Relaxed structures: amorphous SiO2/HfO2 with an oxide layer of 75% Mo and 25% Sm

Each slab has the added oxide between SiO2 below and HfO2 above. Learned potentials melted, quenched and relaxed it. DFT then relaxed only its middle, for up to 12 steps.

A slab (Hf24Mo6O117Si24Sm2), relaxed in r2SCAN:
173
Lattice="10.5 0 0 0 10.5 0 0 0 30" pbc="T T F"
O 7.371 4.934 5.046
O 4.651 5.591 5.018
O 6.246 7.569 5.233
O 1.428 1.684 5.293
O 9.384 2.866 5.288
O 2.756 3.813 5.254
Si 6.162 5.963 5.535
O 9.777 0.232 5.558
O 4.251 1.66 5.72
Si 3.29 5.213 5.837
O 2.093 6.323 5.849
Si 10.389 1.69 5.862
Si 2.782 2.344 5.942
O 6.855 2.518 5.898
Si 8.045 3.649 5.874
O 6.211 10.37 5.859
O 8.3 8.687 6.006
O 0.492 8.458 6.196
Si 6.706 8.83 6.179
Si 5.757 1.38 6.333
Si 9.676 9.382 6.441
Si 1.117 7.121 6.888
O 6.214 5.723 7.141
O 8.59 4.231 7.314
O 3.717 4.89 7.367
O 10.267 6.33 7.373
O 10.495 1.789 7.493
O 2.528 2.356 7.561
O 6.161 8.542 7.676
O 5.701 1.542 7.946
O 9.468 9.701 8.012
Si 9.78 4.975 8.14
O 0.676 4.146 8.178
Si 5.046 5.304 8.172
O 2.06 7.514 8.159
Si 1.121 2.605 8.335
O 5.564 4.019 9
O 4.78 6.645 9.022
Si 5.954 7.765 9.086
Si 5.77 2.443 9.3
O 9.34 5.249 9.636
Si 1.617 8.005 9.642
Si 9.757 9.742 9.592
O 0.86 9.454 9.702
O 7.172 6.949 9.816
O 1.217 2.333 9.923
O 7.157 2.183 10.092
O 5.601 8.958 10.1
O 4.593 2.003 10.321
O 9.091 8.486 10.295
O 9.138 0.487 10.41
O 0.776 6.864 10.375
O 2.953 8.209 10.499
Si 10.261 5.732 10.886
Si 8.121 7.472 11.034
Si 8.354 1.754 11.08
O 9.437 2.921 11.078
Si 0.539 2.951 11.3
O 0.71 4.575 11.484
O 3.27 0.134 11.617
Si 4.591 1.189 11.703
Si 5.898 9.129 11.685
O 5.911 0.236 11.804
O 9.078 6.403 11.807
Si 3.169 9.011 11.844
O 7.215 8.303 12.111
O 4.594 8.559 12.468
O 1.054 2.131 12.558
O 7.94 1.636 12.666
O 1.994 8.915 12.972
O 4.274 1.95 13.057
Sm 2.422 0.947 13.706
O 2.963 6.522 13.772
O 6.511 5.215 13.911
Si 7.556 1.351 14.206
O 6.614 0.108 14.465
Mo 2.493 7.9 14.617
O 5.903 7.812 14.85
O 3.451 9.485 14.947
O 8.955 1.076 15.056
O 6.939 2.638 15.116
O 0.798 10.429 15.122
Mo 6.521 6.227 15.255
O 0.975 7.777 15.58
O 8.176 6.454 16.022
Sm 5.415 9.717 16.03
O 4.595 1.549 16.23
Mo 10.071 0.23 16.27
O 3.277 7.209 16.316
O 8.95 9.33 16.497
O 5.446 5.678 16.615
Mo 6.104 2.252 16.753
O 10.434 1.997 16.991
O 6.904 0.815 17.311
O 10.406 4.75 17.393
O 8.019 3.536 17.515
Hf 8.539 7.604 17.625
Hf 1.681 8.029 17.56
O 0.675 9.964 17.725
O 3.57 9.102 17.806
Hf 4.498 7.02 17.945
O 6.35 8.285 17.871
Mo 9.757 3.354 18.044
O 5.653 3.263 18.187
O 10.405 7.494 18.284
O 2.618 6.636 18.816
O 1.281 3.355 19.11
O 8.151 6.169 19.069
O 9.279 1.076 19.215
O 5.176 0.456 19.332
Hf 7.04 4.398 19.32
O 5.407 5.7 19.268
O 8.513 8.942 19.328
Hf 3.37 9.945 19.637
O 1.749 0.829 19.809
O 9.081 3.686 19.788
Hf 6.599 9.412 19.76
Hf 10.382 9.778 19.759
O 1.792 8.729 19.869
O 4.702 8.321 19.983
Mo 1.714 2.48 20.542
O 6.837 2.846 20.647
Hf 1.578 6.831 20.816
Hf 8.811 1.871 20.933
O 3.474 2.867 20.898
Hf 8.759 6.925 20.919
Hf 5.223 1.664 20.977
Hf 5.306 6.668 21.02
O 6.949 8.002 21.13
O 10.324 8.125 21.067
O 6.982 0.358 21.274
O 7.021 5.455 21.348
O 0.02 5.665 21.271
O 10.139 0.264 21.441
O 0.228 2.772 21.44
O 3.406 5.982 21.401
O 3.795 0.164 21.459
O 1.742 1.51 23.05
O 5.237 1.508 23.044
O 8.746 1.511 23.042
O 1.743 6.758 23.046
O 5.24 6.759 23.046
O 8.743 6.762 23.044
O 1.741 4.236 23.24
O 5.238 4.238 23.235
O 8.74 4.24 23.237
O 1.743 9.485 23.238
O 5.239 9.487 23.242
O 8.742 9.491 23.238
Hf 3.49 0.106 23.535
Hf 6.99 0.105 23.529
Hf 10.494 0.107 23.531
Hf 3.489 5.357 23.531
Hf 6.989 5.356 23.529
Hf 10.49 5.356 23.53
Hf 1.74 2.772 24.632
Hf 5.239 2.771 24.625
Hf 8.74 2.77 24.625
Hf 1.741 8.021 24.629
Hf 5.24 8.02 24.63
Hf 8.742 8.023 24.626
O 3.491 1.483 25.004
O 6.991 1.481 24.995
O 10.491 1.482 25.001
O 3.49 6.731 25.002
O 6.992 6.732 24.998
O 10.491 6.733 24.998
O 3.49 3.924 25.057
O 6.987 3.921 25.051
O 10.488 3.923 25.055
O 3.489 9.173 25.062
O 6.991 9.172 25.055
O 10.491 9.175 25.056

A slab (Hf24Mo6O117Si24Sm2), relaxed in r2SCAN:
173
Lattice="10.5 0 0 0 10.5 0 0 0 31" pbc="T T F"
O 0.847 8.879 5.422
O 0.932 1.259 5.638
O 0.265 6.257 5.749
O 2.784 7.264 5.765
Si 1.23 7.497 6.193
O 1.045 3.868 6.343
Si 0.783 10.255 6.274
O 8.918 4.305 6.411
O 5.348 8.243 6.375
O 4.71 5.647 6.502
Si 4.135 7.156 6.622
Si 10.377 4.962 6.656
Si 1.398 2.364 6.767
O 9.794 10.191 6.87
O 8.168 1.87 6.993
O 2.973 2.084 7.069
O 4.761 0.127 7.159
O 6.418 3.913 7.189
O 2.071 10.156 7.292
Si 7.937 3.423 7.366
Si 5.804 9.42 7.443
O 7.31 9.97 7.375
Si 8.584 0.428 7.617
Si 3.33 0.616 7.698
Si 5.347 4.935 7.818
O 1.03 7.616 7.822
O 0.608 2.029 8.148
O 10.328 5.417 8.218
O 3.703 7.353 8.18
O 4.253 4.157 8.727
O 5.888 6.121 8.84
O 8.192 3.64 8.94
O 5.713 8.797 8.947
Si 0.256 6.779 8.987
O 9.165 0.664 9.139
Si 4.938 7.411 9.237
O 3.46 0.611 9.306
Si 0.004 1.51 9.526
O 9.628 7.748 9.685
O 1.124 6.153 10.224
O 10.229 2.87 10.347
Si 3.979 3.709 10.256
O 1.051 0.665 10.405
Si 8.821 3.61 10.419
O 2.775 2.682 10.531
Si 2.65 1.045 10.634
O 5.385 3.087 10.735
O 4.449 7.413 10.768
O 3.69 4.968 11.202
O 8.948 5.02 11.227
O 7.843 2.664 11.305
Si 9.242 8.015 11.257
O 7.822 7.287 11.648
O 9.235 9.597 11.693
O 3.137 0.328 11.949
Si 6.472 3.26 11.886
Si 0.98 6.111 11.858
Si 3.809 6.414 11.858
O 10.338 7.232 12.173
Si 8.002 5.812 12.346
O 6.713 4.806 12.38
O 2.342 6.818 12.389
O 0.792 4.648 12.57
O 9.971 2.174 12.877
Mo 9.427 0.426 13.052
O 6.059 2.298 13.107
O 4.696 6.397 13.212
Si 0.626 3.287 13.504
O 1.858 2.332 13.715
O 8.001 0.469 13.908
O 8.537 6.089 13.865
Sm 2.457 0.15 14.01
O 0.104 10.277 14.168
O 4.2 4.02 14.507
O 3.736 8.635 14.496
Mo 5.083 2.587 14.645
O 10.381 3.773 14.87
Mo 4.382 7.079 14.904
O 4.068 1.225 15.045
Si 9.232 6.788 15.188
O 0.191 7.393 15.191
O 6.308 9.664 15.41
O 6.037 6.971 15.513
O 8.422 8.058 15.894
O 6.195 2.706 15.994
O 3.307 6.203 15.963
Si 10.247 4.278 16.393
O 9.171 5.592 16.367
O 2.264 9.873 16.499
Mo 6.728 8.584 16.64
Sm 0.239 8.849 17.012
O 1.126 4.636 17.069
O 4.69 8.373 17.121
O 9.272 3.395 17.359
O 9.652 0.618 17.46
O 4.403 0.683 17.671
O 3.713 3.742 17.76
Mo 3.55 9.684 17.772
Hf 5.42 2.838 17.927
Hf 2.735 5.445 17.923
O 1.672 7.375 17.968
O 6.971 9.68 17.991
O 6.432 4.427 18.083
O 7.143 7.07 18.064
O 7.266 1.68 18.277
Hf 8.14 5.216 18.394
Mo 9.084 1.809 18.597
O 2.546 9.609 19.237
O 10.236 8.845 19.348
O 0.205 2 19.431
O 9.927 5.947 19.404
O 4.5 6.18 19.359
O 4.97 9.235 19.6
O 5.327 1.938 19.727
Hf 6.511 0.207 19.814
O 8.582 3.741 19.811
O 2.078 5.501 19.839
Hf 0.954 7.251 19.886
Hf 6.146 7.356 19.869
O 8.516 0.618 20.082
O 7.442 5.959 20.42
O 7.366 8.927 20.649
O 2.574 3.242 20.859
Hf 9.19 5.208 21.133
Hf 3.681 5.713 21.143
Hf 9.302 9.314 21.082
Hf 1.015 2.072 21.222
O 2.498 7.649 21.201
Hf 3.621 9.362 21.204
O 2.683 0.671 21.337
Hf 4.167 2.22 21.3
O 10.143 7.377 21.609
O 0.01 0.311 21.739
O 5.276 0.307 21.663
O 0.033 3.818 21.749
O 4.93 4.071 21.694
O 5.032 7.337 21.654
O 3.866 2.149 23.342
O 9.113 2.147 23.338
O 3.861 5.641 23.344
O 9.11 5.641 23.346
O 3.864 9.14 23.345
O 9.112 9.138 23.344
O 1.138 2.144 23.538
O 6.389 2.142 23.534
O 1.136 5.643 23.547
O 6.387 5.641 23.541
O 1.138 9.14 23.541
O 6.388 9.141 23.538
Hf 0.026 0.392 23.825
Hf 5.276 0.393 23.828
Hf 0.023 3.892 23.831
Hf 5.272 3.892 23.826
Hf 0.023 7.392 23.834
Hf 5.273 7.39 23.828
Hf 2.61 2.143 24.926
Hf 7.86 2.143 24.922
Hf 2.609 5.641 24.93
Hf 7.858 5.641 24.929
Hf 2.609 9.14 24.929
Hf 7.858 9.14 24.927
O 3.903 0.394 25.297
O 9.152 0.394 25.292
O 3.901 3.892 25.3
O 9.152 3.891 25.302
O 3.9 7.391 25.299
O 9.15 7.392 25.304
O 1.463 0.393 25.352
O 6.713 0.394 25.352
O 1.461 3.89 25.358
O 6.711 3.891 25.352
O 1.46 7.394 25.361
O 6.71 7.392 25.354
